Relaxed crystal structures

Ta7MoN8 (P-6m2), relaxed in r2SCAN:
{"group": "P-6m2", "cell": {"a": 5.862, "c": 5.742}, "sites": [["Mo", "1a", 0, 0, 0], ["Ta", "1b", 0, 0, 0.5], ["Ta", "3j", 0.4989, 0.5011, 0], ["Ta", "3k", 0.5005, 0.4995, 0.5], ["N", "6n", 0.1672, 0.8328, 0.249], ["N", "2i", "2/3", "1/3", 0.2482]]}

Ta7MoN8 (P-6m2), relaxed in PBEsol:
{"group": "P-6m2", "cell": {"a": 5.837, "c": 5.712}, "sites": [["Mo", "1a", 0, 0, 0], ["Ta", "1b", 0, 0, 0.5], ["Ta", "3j", 0.4991, 0.5009, 0], ["Ta", "3k", 0.5005, 0.4995, 0.5], ["N", "6n", 0.1669, 0.8331, 0.2488], ["N", "2i", "2/3", "1/3", 0.2484]]}

Ta8MoN9 (R3m), relaxed in r2SCAN:
{"group": "R3m", "cell": {"a": 8.793, "c": 8.62}, "sites": [["Mo", "3a", 0, 0, 0.0014], ["Ta", "3a", 0, 0, 0.3324], ["Ta", "3a", 0, 0, 0.6677], ["Ta", "18c", 0.3316, -0.0008, 0.0002], ["N", "9b", 0.112, 0.888, 0.1672], ["N", "9b", 0.4446, 0.5554, 0.1664], ["N", "9b", 0.7785, 0.2215, 0.1665]]}

Ta8WN9 (R3m), relaxed in r2SCAN:
{"group": "R3m", "cell": {"a": 8.79, "c": 8.627}, "sites": [["W", "3a", 0, 0, 0.0011], ["Ta", "3a", 0, 0, 0.3331], ["Ta", "3a", 0, 0, 0.6672], ["Ta", "18c", 0.3321, -0.0004, 0.0003], ["N", "9b", 0.111, 0.889, 0.1663], ["N", "9b", 0.4445, 0.5555, 0.1665], ["N", "9b", 0.7774, 0.2226, 0.1679]]}

LiTa2N3 (C2/m), relaxed in r2SCAN:
{"group": "C2/m", "cell": {"a": 5.28, "b": 9.141, "c": 5.279, "beta": 109.01}, "sites": [["Li", "4g", 0, 0.1645, 0], ["Ta", "2b", 0, 0.5, 0], ["Ta", "2c", 0, 0, 0.5], ["Ta", "4h", 0, 0.6793, 0.5], ["N", "4i", 0.2611, 0, 0.265], ["N", "8j", 0.2469, 0.3351, 0.2466]]}

Ta7MoN8 (Imm2), relaxed in r2SCAN:
{"group": "Imm2", "cell": {"a": 5.862, "b": 5.743, "c": 10.15}, "sites": [["Mo", "2a", 0, 0, 0], ["Ta", "2a", 0, 0, 0.5003], ["Ta", "2b", 0, 0.5, -0.0001], ["Ta", "2b", 0, 0.5, 0.499], ["Ta", "4c", 0.2493, 0, 0.249], ["Ta", "4c", 0.2504, 0, 0.7513], ["N", "4d", 0, 0.2513, 0.1672], ["N", "4d", 0, 0.2504, 0.6667], ["N", "8e", 0.2493, 0.2494, 0.4164]]}

Ta7MoN8 (P-62m), relaxed in r2SCAN:
{"group": "P-62m", "cell": {"a": 10.394, "c": 5.793}, "sites": [["Mo", "3f", 0.5001, 0, 0], ["Ta", "1a", 0, 0, 0], ["Ta", "1b", 0, 0, 0.5], ["Ta", "3g", 0.4995, 0, 0.5], ["Ta", "4h", "1/3", "2/3", 0.2489], ["Ta", "12l", 0.1667, 0.3334, 0.2499], ["N", "3f", 0.1961, 0, 0], ["N", "3f", 0.6946, 0, 0], ["N", "6j", 0.1946, 0.5002, 0], ["N", "3g", 0.1969, 0, 0.5], ["N", "3g", 0.6947, 0, 0.5], ["N", "6k", 0.1961, 0.5004, 0.5]]}

Ta7MoN8 (P-6), relaxed in r2SCAN:
{"group": "P-6", "cell": {"a": 10.39, "c": 5.802}, "sites": [["Mo", "3j", 0.1671, 0.3334, 0], ["Ta", "3j", 0.3322, 0.1672, 0], ["Ta", "3k", 0.1668, 0.3336, 0.5], ["Ta", "3k", 0.334, 0.1657, 0.5], ["Ta", "1c", "1/3", "2/3", 0], ["Ta", "1d", "1/3", "2/3", 0.5], ["Ta", "1e", "2/3", "1/3", 0], ["Ta", "1f", "2/3", "1/3", 0.5], ["Ta", "2g", 0, 0, 0.2498], ["Ta", "6l", 0.5003, -0.0003, 0.2488], ["N", "6l", 0.1955, 0.0004, 0.2489], ["N", "6l", 0.696, 0, 0.2507], ["N", "6l", 0.1957, 0.5007, 0.2483], ["N", "6l", 0.4994, 0.1956, 0.2487]]}
